Relaxed crystal structures

Ti2InC (R-3m), relaxed in r2SCAN:
{"group": "R-3m", "cell": {"a": 3.132, "c": 21.228}, "sites": [["Ti", "6c", 0, 0, 0.2811], ["In", "3b", 0, 0, 0.5], ["C", "3a", 0, 0, 0]]}

Sc2TlC (P63/mmc), relaxed in PBEsol:
{"group": "P6_3/mmc", "cell": {"a": 3.33, "c": 15.12}, "sites": [["Sc", "4f", "1/3", "2/3", 0.5803], ["Tl", "2c", "1/3", "2/3", 0.25], ["C", "2a", 0, 0, 0]]}
